Relaxed structures from a DFT study of N on O's site in amorphous In-Ga-Zn oxide (In:Ga:Zn = 1:3:2)

They can include metastable forms and reference structures, such as a clean host or a free molecule. Learned potentials proposed many of the starting structures, and made any amorphous part.

A periodic cell (Ga36In12NO95Zn24, charge -1), relaxed in HSE06:
168
Lattice="12.808 0 0 0 12.808 0 0 0 12.808" pbc="T T T"
O 1.458 9.809 0.043
O 0.477 2.901 0.231
Ga 1.799 7.992 0.206
Ga 4.778 4.791 0.319
O 7.814 12.666 0.533
O 10.46 1.625 0.567
O 10.294 7.808 0.793
O 4.736 9.529 0.796
In 1.624 1.019 0.936
O 9.945 4.503 0.858
Ga 8.083 10.912 0.874
O 7.72 2.456 1.147
O 5.139 0.314 1.192
O 5.062 6.438 1.192
O 12.017 10.624 1.411
O 2.662 11.99 1.401
O 5.325 3.564 1.54
In 10.961 12.424 1.507
Ga 6.828 0.908 1.648
O 7.894 7.02 1.645
Ga 10.023 2.905 1.848
Zn 9.614 6.149 1.825
Ga 0.471 3.608 1.991
O 2.362 7.744 1.951
Zn 0.931 11.15 2.021
O 9.457 10.916 2.113
O 2.097 2.656 2.184
O 0.132 0.257 2.288
In 10.856 9.203 2.298
O 7.034 10.371 2.291
Ga 6.377 6.677 2.525
Ga 4.062 12.401 2.52
Ga 5.368 9.618 2.598
O 0.73 5.234 2.717
O 11.7 3.036 2.831
Zn 7.049 3.451 2.92
O 12.361 7.95 2.919
In 3.923 3.067 2.973
Zn 2.483 6.032 3.053
O 10.259 0.661 3.222
Ga 1.287 8.443 3.272
O 8.967 2.987 3.411
O 7.02 0.798 3.461
O 5.726 8.066 3.486
O 4.478 10.936 3.495
O 3.8 0.989 3.708
O 3.918 5.008 3.741
O 10.062 5.905 3.672
O 1.326 10.19 3.686
Ga 8.318 10.471 3.725
O 6.916 5.425 3.839
O 9.583 9.123 3.941
In 12.179 1.078 4.066
In 12.242 6.257 4.139
Ga 8.727 1.054 4.166
O 5.605 3.035 4.326
Zn 10.587 3.738 4.54
O 1.66 7.175 4.572
Ga 8.557 5.779 4.786
O 1.11 1.904 4.933
Zn 5.537 1.193 4.998
O 8.764 11.94 4.959
O 12.131 11.964 5.024
Ga 5.27 4.79 5.086
O 7.128 9.984 5.138
Ga 2.608 0.986 5.22
Ga 0.824 10.987 5.28
O 12.054 4.786 5.546
O 2.361 11.991 5.497
O 11.475 7.695 5.632
Zn 6.121 8.38 5.562
Ga 9.809 8.443 5.611
O 4.206 8.876 5.569
O 11.304 2.182 5.707
In 4.129 10.862 5.711
O 9.252 4.489 5.862
O 8.36 7.298 5.869
O 8.476 1.55 5.964
Zn 10.542 11.612 5.986
O 5.679 12.312 5.976
Zn 0.314 3.257 6.113
Ga 7.313 11.516 6.144
In 2.986 7.299 6.209
O 3.912 1.433 6.417
O 6.528 4.525 6.443
O 4.33 5.73 6.43
Zn 7.908 3.296 6.697
O 0.659 9.869 6.709
O 9.925 9.919 6.74
Ga 10.084 1.617 6.946
Ga 12.614 8.236 6.913
Zn 10.671 4.944 7.169
O 1.788 3.729 7.281
O 1.098 6.997 7.309
O 6.429 7.932 7.502
O 10.663 0.029 7.621
Ga 4.023 0.276 7.853
Ga 8.104 7.136 7.911
O 3.78 11.265 7.884
O 7.65 11.317 7.942
O 9.925 6.536 7.965
O 9.521 2.928 8.115
Zn 0.904 5.245 8.089
O 3.422 8.027 8.096
In 5.499 4.981 8.165
O 12.063 4.186 8.289
Ga 9.095 10.26 8.347
O 11.981 8.653 8.592
Ga 2.425 2.815 8.681
Zn 0.403 10.339 8.681
O 2.561 0.987 8.786
Ga 5.083 7.948 8.751
O 6.825 3.174 8.86
O 5.359 0.642 9.043
O 7.344 5.884 9.044
O 4.105 3.515 9.131
Zn 1.809 7.775 9.141
O 8.877 8.587 9.102
Ga 10.573 7.678 9.238
Ga 11.255 12.624 9.386
Ga 8.438 2.606 9.536
Ga 3.514 10.367 9.505
Zn 6.968 12.383 9.477
Ga 5.426 2.354 9.704
O 1.884 9.575 9.728
O 9.931 11.203 9.692
Ga 12.072 3.172 9.776
O 4.94 6.335 9.752
O 5.061 9.419 9.842
N 0.059 11.814 9.831
O 1.511 5.976 9.891
O 8.358 0.845 10.049
O 1.13 2.867 10.111
O 11.29 1.544 10.251
In 1.653 0.232 10.523
Zn 3.289 5.94 10.761
Ga 6.872 6.15 10.813
O 11.104 6.891 10.774
Zn 12.77 5.77 11.029
O 3.357 11.584 11.032
O 11.49 4.271 11.165
Zn 6.428 9.792 11.167
O 6.317 11.671 11.185
O 8.764 3.196 11.277
O 5.793 1.972 11.445
Ga 9.952 10.557 11.412
O 8.609 6.123 11.6
O 11.455 9.572 11.554
Zn 0.144 10.86 11.71
In 4.814 0.199 11.838
Zn 2.095 3.193 11.848
Ga 9.785 4.708 11.816
O 6.087 4.822 11.822
O 6.429 7.843 11.756
In 8.986 0.972 12.001
O 2.89 1.335 11.967
O 3.277 7.591 11.952
Zn 12.006 1.675 12.151
O 8.403 9.798 12.214
O 0.395 0.081 12.313
O 3.191 4.681 12.253
Ga 11.532 7.904 12.252
O 10.245 12.109 12.29
Zn 6.983 3.23 12.367
O 0.318 7.05 12.526
Zn 8.343 7.746 12.725
Ga 4.862 7.852 12.806
Zn 3.189 10.598 12.787
